Relaxed structures: Pm-3m RbMnF3(100) on Fd-3m Si(100)

2 cells of RbMnF3(100) on 5 of Si(100), with [010] along [01-3]; the film is strained by +2.2% and +2.2% in the plane and −1.6% along its normal. The learned potential PET-MAD placed the film on the substrate, for up to three pairs of terminations. DFT then relaxed up to 6 Å on each side of the interface, with the rest of the substrate held and the rest of the film rigid, and the same atoms of each slab alone.

The interface (60 F, 10 H, 20 Mn, 20 Rb and 85 Si atoms), relaxed in r2SCAN+rVV10:
195
Lattice="3.8403 7.6806 0 -7.6806 3.8403 0 0 0 57.6" pbc="T T F"
H -1.918 1.659 7.081
H -5.758 5.5 7.081
H -1.918 5.5 7.081
H 1.923 5.5 7.081
H -1.918 9.34 7.081
H -5.766 3.691 8.23
H -1.926 3.691 8.23
H -5.766 7.531 8.23
H -1.926 7.531 8.23
H 1.915 7.531 8.23
Si -1.92 2.223 8.454
Si -5.761 6.063 8.454
Si -1.92 6.063 8.454
Si 1.92 6.063 8.454
Si -1.92 9.904 8.454
Si -0.001 1.895 9.745
Si -3.842 5.736 9.745
Si -0.001 5.736 9.745
Si -3.842 9.576 9.745
Si -0.001 9.576 9.745
Si -3.84 3.818 11.102
Si 0 3.818 11.102
Si -3.84 7.658 11.102
Si 0 7.658 11.102
Si -3.84 11.498 11.102
Si -5.761 3.842 12.458
Si -1.921 3.842 12.458
Si 1.92 3.842 12.458
Si -1.921 7.683 12.458
Si 1.92 7.683 12.458
Si -1.92 1.92 13.813
Si -5.76 5.76 13.813
Si -1.92 5.76 13.813
Si 1.92 5.76 13.813
Si -1.92 9.601 13.813
Si -3.84 1.92 15.17
Si 0 1.92 15.17
Si -3.84 5.76 15.17
Si 0 5.76 15.17
Si -3.84 9.601 15.17
Si 0 0 16.528
Si -3.84 3.84 16.528
Si 0 3.84 16.528
Si -3.84 7.681 16.528
Si 0 7.681 16.528
Si -5.76 3.84 17.886
Si -1.92 3.84 17.886
Si 1.92 3.84 17.886
Si -1.92 7.681 17.886
Si 1.92 7.681 17.886
Si -1.92 1.92 19.244
Si -5.76 5.76 19.244
Si -1.92 5.76 19.244
Si 1.92 5.76 19.244
Si -1.92 9.601 19.244
Si -3.84 1.92 20.601
Si 0 1.92 20.601
Si -3.84 5.76 20.601
Si 0 5.76 20.601
Si -3.84 9.601 20.601
Si 0 0 21.959
Si -3.84 3.84 21.959
Si 0 3.84 21.959
Si -3.84 7.681 21.959
Si 0 7.681 21.959
Si -5.76 3.84 23.317
Si -1.92 3.84 23.317
Si 1.92 3.84 23.317
Si -1.92 7.681 23.317
Si 1.92 7.681 23.317
Si -1.92 1.92 24.674
Si -5.76 5.76 24.674
Si -1.92 5.76 24.674
Si 1.92 5.76 24.674
Si -1.92 9.601 24.674
Si 0.008 1.999 26.046
Si -3.849 5.73 26.023
Si -0.009 9.522 26.036
Si -3.829 9.649 26.013
Si -0.002 5.759 26.053
Si -3.888 3.757 27.342
Si -3.844 7.703 27.303
Si 0.035 0.078 27.358
Si 0.042 3.899 27.486
Si -0.034 7.624 27.48
Si -1.997 3.946 28.696
Si 1.981 7.565 28.735
Si -5.753 3.911 28.784
Si -2.029 7.587 28.799
Si -5.635 7.694 28.801
Si -1.979 1.923 29.837
Si -2.644 9.605 29.847
Si -2.71 5.708 30.095
Si -5.162 5.8 30.104
Si 2.648 5.753 30.149
F -3.325 1.935 30.858
F -0.875 1.853 31.021
F -2.065 9.535 31.524
Mn -6.235 6.379 32.354
Mn 3.159 6.917 32.361
Mn -0.42 8.492 32.417
Mn -2.153 5.088 32.463
F -0.282 3.898 32.645
F 1.421 7.831 32.839
F -7.104 4.558 32.87
F -4.145 5.731 33.009
F -1.309 6.85 33.036
F -0.494 9.049 34.392
F -4.315 10.293 34.393
Rb -1.301 2.025 34.54
F -2.246 4.618 34.522
F -6.162 6.78 34.501
Rb 0.597 5.641 34.585
Rb -3.357 7.696 34.639
Rb -5.187 3.928 34.664
F -7.156 4.797 36.541
F -1.347 6.766 36.509
F 1.502 7.712 36.487
Mn -0.409 8.686 36.515
Mn -4.269 10.569 36.521
F -3.28 2.893 36.634
F -0.393 3.856 36.637
Mn -2.31 4.818 36.561
F -4.232 5.786 36.609
Mn -6.168 6.729 36.559
F -5.213 8.661 36.63
F -2.344 9.624 36.582
Rb -1.372 1.943 38.621
Rb -5.212 3.863 38.621
F -2.332 4.824 38.621
Rb 0.548 5.784 38.621
F -6.172 6.744 38.621
Rb -3.292 7.704 38.621
F -0.412 8.664 38.621
F -4.252 10.584 38.621
F -3.292 2.903 40.687
F -0.412 3.863 40.687
F -7.132 4.824 40.687
Mn -2.332 4.824 40.687
F -4.252 5.784 40.687
Mn -6.172 6.744 40.687
F -1.372 6.744 40.687
F 1.509 7.704 40.687
F -5.212 8.664 40.687
Mn -0.412 8.664 40.687
F -2.332 9.624 40.687
Mn -4.252 10.584 40.687
Rb -1.372 1.943 42.753
Rb -5.212 3.863 42.753
F -2.332 4.824 42.753
Rb 0.548 5.784 42.753
F -6.172 6.744 42.753
Rb -3.292 7.704 42.753
F -0.412 8.664 42.753
F -4.252 10.584 42.753
F -3.292 2.903 44.818
F -0.412 3.863 44.818
F -7.132 4.824 44.818
Mn -2.332 4.824 44.818
F -4.252 5.784 44.818
Mn -6.172 6.744 44.818
F -1.372 6.744 44.818
F 1.509 7.704 44.818
F -5.212 8.664 44.818
Mn -0.412 8.664 44.818
F -2.332 9.624 44.818
Mn -4.252 10.584 44.818
Rb -1.375 1.944 46.757
Rb -5.215 3.865 46.755
F -2.334 4.823 46.791
Rb 0.545 5.785 46.755
F -6.172 6.743 46.791
Rb -3.295 7.704 46.757
F -0.411 8.663 46.791
F -4.254 10.584 46.791
F -3.293 2.907 48.748
F -0.414 3.864 48.749
F -7.133 4.825 48.748
F -1.373 6.745 48.748
F -5.213 8.667 48.748
F -2.335 9.624 48.749
Mn -2.334 4.822 48.777
F -4.255 5.782 48.75
Mn -6.174 6.742 48.777
F 1.505 7.703 48.75
Mn -0.414 8.662 48.777
Mn -4.255 10.583 48.777
Rb -1.371 1.947 50.616
Rb -5.214 3.864 50.615
Rb 0.546 5.784 50.615
Rb -3.291 7.708 50.616
F -2.334 4.826 50.707
F -6.179 6.747 50.709
F -0.418 8.667 50.709
F -4.254 10.586 50.707

The strained slab of Pm-3m RbMnF3(100) alone (60 F, 20 Mn and 20 Rb atoms), relaxed in r2SCAN+rVV10:
100
Lattice="3.8403 7.6806 0 -7.6806 3.8403 0 0 0 32" pbc="T T F"
F 0.402 1.079 6.766
F -3.428 3.006 6.766
Mn 1.367 3.002 6.8
F -0.552 3.963 6.774
Mn -2.473 4.923 6.8
F 2.326 4.923 6.773
F -4.397 5.887 6.766
F -1.512 6.841 6.773
Mn 3.287 6.842 6.8
F 1.366 7.802 6.773
Mn -0.553 8.763 6.8
F -2.47 9.718 6.766
Rb -1.513 2.042 8.784
F 1.369 2.997 8.836
Rb -5.353 3.962 8.774
F -2.479 4.92 8.836
Rb 0.407 5.883 8.809
F 3.293 6.845 8.835
Rb -3.433 7.803 8.783
F -0.555 8.768 8.835
F 0.406 1.084 10.903
F -3.432 3.001 10.903
Mn 1.368 3.002 10.91
F -0.552 3.965 10.9
Mn -2.474 4.922 10.91
F 2.324 4.924 10.899
F -4.392 5.884 10.903
F -1.511 6.841 10.899
Mn 3.288 6.844 10.91
F 1.365 7.8 10.9
Mn -0.554 8.764 10.91
F -2.475 9.722 10.903
Rb -1.514 2.043 12.982
F 1.367 3.003 12.982
Rb -5.354 3.963 12.982
F -2.474 4.923 12.982
Rb 0.407 5.883 12.982
F 3.287 6.843 12.982
Rb -3.434 7.803 12.982
F -0.553 8.763 12.982
F 0.407 1.083 15.048
F -3.434 3.003 15.048
Mn 1.367 3.003 15.048
F -0.553 3.963 15.048
Mn -2.474 4.923 15.048
F 2.327 4.923 15.048
F -4.394 5.883 15.048
F -1.514 6.843 15.048
Mn 3.287 6.843 15.048
F 1.367 7.803 15.048
Mn -0.553 8.763 15.048
F -2.474 9.723 15.048
Rb -1.514 2.043 17.113
F 1.367 3.003 17.113
Rb -5.354 3.963 17.113
F -2.474 4.923 17.113
Rb 0.407 5.883 17.113
F 3.287 6.843 17.113
Rb -3.434 7.803 17.113
F -0.553 8.763 17.113
F 0.407 1.083 19.179
F -3.434 3.003 19.179
Mn 1.367 3.003 19.179
F -0.553 3.963 19.179
Mn -2.474 4.923 19.179
F 2.327 4.923 19.179
F -4.394 5.883 19.179
F -1.514 6.843 19.179
Mn 3.287 6.843 19.179
F 1.367 7.803 19.179
Mn -0.553 8.763 19.179
F -2.474 9.723 19.179
Rb -1.517 2.043 21.118
Rb -5.357 3.964 21.116
Rb 0.404 5.884 21.116
Rb -3.437 7.803 21.118
F 1.367 3.002 21.152
F -2.476 4.923 21.152
F 3.284 6.843 21.152
F -0.553 8.763 21.152
F 0.406 1.084 23.109
F -3.435 3.006 23.109
Mn 1.365 3.002 23.138
F -0.556 3.963 23.11
Mn -2.476 4.922 23.138
F 2.325 4.926 23.109
F -4.397 5.882 23.111
F -1.514 6.845 23.109
Mn 3.284 6.842 23.138
F 1.363 7.802 23.111
Mn -0.556 8.762 23.138
F -2.476 9.723 23.11
Rb -1.513 2.047 24.976
Rb -5.356 3.964 24.975
Rb 0.405 5.884 24.975
Rb -3.433 7.807 24.976
F 1.36 3.006 25.069
F -2.476 4.925 25.068
F 3.284 6.845 25.068
F -0.56 8.766 25.069

The interface (60 F, 10 H, 20 Mn, 20 Rb and 85 Si atoms), relaxed in r2SCAN+rVV10:
195
Lattice="3.8403 7.6806 0 -7.6806 3.8403 0 0 0 57.6" pbc="T T F"
H -1.918 1.659 6.706
H -5.758 5.5 6.706
H -1.918 5.5 6.706
H 1.923 5.5 6.706
H -1.918 9.34 6.706
H -5.766 3.691 7.855
H -1.926 3.691 7.855
H -5.766 7.531 7.855
H -1.926 7.531 7.855
H 1.915 7.531 7.855
Si -1.92 2.223 8.079
Si -5.761 6.063 8.079
Si -1.92 6.063 8.079
Si 1.92 6.063 8.079
Si -1.92 9.904 8.079
Si -0.001 1.895 9.37
Si -3.842 5.736 9.37
Si -0.001 5.736 9.37
Si -3.842 9.576 9.37
Si -0.001 9.576 9.37
Si -3.84 3.818 10.727
Si 0 3.818 10.727
Si -3.84 7.658 10.727
Si 0 7.658 10.727
Si -3.84 11.498 10.727
Si -5.761 3.842 12.083
Si -1.921 3.842 12.083
Si 1.92 3.842 12.083
Si -1.921 7.683 12.083
Si 1.92 7.683 12.083
Si -1.92 1.92 13.438
Si -5.76 5.76 13.438
Si -1.92 5.76 13.438
Si 1.92 5.76 13.438
Si -1.92 9.601 13.438
Si -3.84 1.92 14.795
Si 0 1.92 14.795
Si -3.84 5.76 14.795
Si 0 5.76 14.795
Si -3.84 9.601 14.795
Si 0 0 16.153
Si -3.84 3.84 16.153
Si 0 3.84 16.153
Si -3.84 7.681 16.153
Si 0 7.681 16.153
Si -5.76 3.84 17.511
Si -1.92 3.84 17.511
Si 1.92 3.84 17.511
Si -1.92 7.681 17.511
Si 1.92 7.681 17.511
Si -1.92 1.92 18.869
Si -5.76 5.76 18.869
Si -1.92 5.76 18.869
Si 1.92 5.76 18.869
Si -1.92 9.601 18.869
Si -3.84 1.92 20.226
Si 0 1.92 20.226
Si -3.84 5.76 20.226
Si 0 5.76 20.226
Si -3.84 9.601 20.226
Si 0 0 21.584
Si -3.84 3.84 21.584
Si 0 3.84 21.584
Si -3.84 7.681 21.584
Si 0 7.681 21.584
Si -5.76 3.84 22.942
Si -1.92 3.84 22.942
Si 1.92 3.84 22.942
Si -1.92 7.681 22.942
Si 1.92 7.681 22.942
Si -1.92 1.92 24.299
Si -5.76 5.76 24.299
Si -1.92 5.76 24.299
Si 1.92 5.76 24.299
Si -1.92 9.601 24.299
Si -0.005 1.996 25.643
Si -3.849 5.681 25.637
Si 0.009 9.534 25.648
Si -3.834 9.68 25.639
Si 0.001 5.767 25.717
Si -3.838 7.68 26.858
Si 0.02 0.115 27.013
Si -3.847 3.735 27.026
Si -0.001 3.853 27.109
Si 0.015 7.679 27.117
Si -5.759 3.834 28.397
Si -5.668 7.571 28.361
Si -2.01 7.772 28.356
Si -1.938 3.664 28.476
Si 1.965 7.838 28.473
Si -2.86 5.715 29.043
Si 2.882 5.774 29.042
Si -5.083 5.704 29.664
Si -2.585 9.637 29.678
Si -1.38 1.922 30.039
F -2.641 1.885 31.187
Rb 1.164 2.921 32.647
Rb -2.938 4.843 32.623
Rb -1.04 8.536 32.617
F -5.704 3.811 32.725
F 0.059 5.724 32.655
Rb 3.026 6.578 32.655
F -3.79 7.642 32.731
F -0.033 0.968 34.621
F -3.715 2.802 34.634
F -0.958 3.732 34.601
Mn 0.046 5.725 34.645
F 1.051 7.717 34.611
Mn -5.712 3.808 34.687
Mn -3.785 7.645 34.725
Mn -1.877 1.886 34.767
F 1.962 4.783 34.773
F -4.748 5.716 34.795
F -1.858 6.667 34.765
F -2.827 9.573 34.789
F 0.048 5.723 36.746
F -1.868 1.885 36.792
Rb 1.025 2.856 36.768
F -5.717 3.807 36.762
Rb -2.829 4.784 36.773
Rb 2.931 6.668 36.772
F -3.787 7.646 36.794
Rb -0.926 8.593 36.769
F 0.05 0.925 38.845
Mn -1.87 1.886 38.845
F -3.79 2.846 38.845
Mn -5.71 3.806 38.845
F -0.91 3.806 38.845
F 1.97 4.766 38.845
F -4.75 5.726 38.845
Mn 0.05 5.726 38.845
F -1.87 6.686 38.845
Mn -3.79 7.646 38.845
F 1.01 7.646 38.845
F -2.83 9.566 38.845
F -1.87 1.886 40.91
Rb 1.01 2.846 40.91
F -5.71 3.806 40.91
Rb -2.83 4.766 40.91
F 0.05 5.726 40.91
Rb 2.93 6.686 40.91
F -3.79 7.646 40.91
Rb -0.91 8.606 40.91
F 0.05 0.925 42.976
Mn -1.87 1.886 42.976
F -3.79 2.846 42.976
Mn -5.71 3.806 42.976
F -0.91 3.806 42.976
F 1.97 4.766 42.976
F -4.75 5.726 42.976
Mn 0.05 5.726 42.976
F -1.87 6.686 42.976
Mn -3.79 7.646 42.976
F 1.01 7.646 42.976
F -2.83 9.566 42.976
F -1.87 1.886 45.041
Rb 1.01 2.846 45.041
F -5.71 3.806 45.041
Rb -2.83 4.766 45.041
F 0.05 5.726 45.041
Rb 2.93 6.686 45.041
F -3.79 7.646 45.041
Rb -0.91 8.606 45.041
F 0.046 0.924 47.004
Mn -1.845 1.885 47.002
F -3.799 2.846 47.038
Mn -5.732 3.792 47.002
F -0.909 3.807 47.005
F 1.961 4.766 47.038
F -4.746 5.732 47.035
Mn 0.028 5.713 47.002
F -1.874 6.685 47.004
Mn -3.766 7.645 47.002
F 1.014 7.652 47.035
F -2.83 9.568 47.005
F -1.798 1.931 48.964
F -5.803 3.8 48.965
F -0.043 5.72 48.965
F -3.718 7.691 48.964
Rb 1.105 2.869 49.07
Rb -2.914 4.713 49.069
Rb 2.846 6.633 49.069
Rb -0.815 8.63 49.07
Mn -1.643 1.843 50.952
Mn -5.862 3.649 50.954
Mn -0.102 5.569 50.954
Mn -3.563 7.603 50.952
F 0.24 0.836 51.077
F -4.148 3.012 51.083
F -1.01 3.615 51.072
F 1.613 4.932 51.083
F -4.567 6.073 51.079
F -1.68 6.597 51.077
F 1.193 7.993 51.079
F -2.931 9.376 51.072

The strained slab of Pm-3m RbMnF3(100) alone (60 F, 20 Mn and 20 Rb atoms), relaxed in r2SCAN+rVV10:
100
Lattice="3.8403 7.6806 0 -7.6806 3.8403 0 0 0 32" pbc="T T F"
F -1.872 1.889 6.688
F -5.713 3.809 6.688
F 0.048 5.729 6.688
F -3.792 7.649 6.688
Rb 1.008 2.849 6.849
Rb -2.832 4.769 6.849
Rb 2.928 6.689 6.849
Rb -0.912 8.609 6.849
Mn -1.871 1.889 8.722
Mn -5.711 3.809 8.722
Mn 0.049 5.73 8.722
Mn -3.791 7.65 8.722
F 0.049 0.928 8.778
F -3.791 2.848 8.778
F -0.911 3.808 8.778
F 1.969 4.768 8.778
F -4.751 5.728 8.778
F -1.871 6.688 8.778
F 1.009 7.648 8.778
F -2.831 9.568 8.778
F -1.869 1.888 10.783
Rb 1.012 2.848 10.822
F -5.709 3.808 10.783
Rb -2.828 4.768 10.822
F 0.052 5.728 10.783
Rb 2.932 6.688 10.822
F -3.789 7.648 10.783
Rb -0.908 8.608 10.822
F 0.055 0.927 12.826
Mn -1.866 1.887 12.826
F -3.786 2.847 12.826
Mn -5.706 3.807 12.826
F -0.905 3.808 12.826
F 1.975 4.768 12.826
F -4.746 5.728 12.826
Mn 0.055 5.728 12.826
F -1.866 6.688 12.826
Mn -3.786 7.648 12.826
F 1.015 7.648 12.826
F -2.826 9.568 12.826
F -1.866 1.887 14.892
Rb 1.015 2.847 14.892
F -5.706 3.807 14.892
Rb -2.826 4.768 14.892
F 0.055 5.728 14.892
Rb 2.935 6.688 14.892
F -3.786 7.648 14.892
Rb -0.905 8.608 14.892
F 0.055 0.927 16.957
Mn -1.866 1.887 16.957
F -3.786 2.847 16.957
Mn -5.706 3.807 16.957
F -0.905 3.808 16.957
F 1.975 4.768 16.957
F -4.746 5.728 16.957
Mn 0.055 5.728 16.957
F -1.866 6.688 16.957
Mn -3.786 7.648 16.957
F 1.015 7.648 16.957
F -2.826 9.568 16.957
F -1.866 1.887 19.023
Rb 1.015 2.847 19.023
F -5.706 3.807 19.023
Rb -2.826 4.768 19.023
F 0.055 5.728 19.023
Rb 2.935 6.688 19.023
F -3.786 7.648 19.023
Rb -0.905 8.608 19.023
F 0.05 0.926 20.986
Mn -1.841 1.887 20.984
F -3.794 2.848 21.019
Mn -5.728 3.794 20.984
F -0.905 3.809 20.987
F 1.966 4.768 21.019
F -4.742 5.733 21.017
Mn 0.032 5.714 20.984
F -1.87 6.686 20.986
Mn -3.761 7.647 20.984
F 1.019 7.654 21.017
F -2.825 9.569 20.987
F -1.794 1.933 22.945
F -5.799 3.802 22.947
F -0.038 5.722 22.947
F -3.714 7.693 22.945
Rb 1.11 2.871 23.052
Rb -2.91 4.715 23.051
Rb 2.851 6.635 23.051
Rb -0.81 8.632 23.052
Mn -1.639 1.845 24.933
Mn -5.858 3.651 24.935
Mn -0.097 5.571 24.935
Mn -3.559 7.605 24.933
F 0.245 0.838 25.059
F -4.143 3.014 25.065
F -1.006 3.617 25.053
F 1.617 4.934 25.065
F -4.563 6.074 25.06
F -1.675 6.599 25.059
F 1.197 7.995 25.06
F -2.926 9.377 25.053
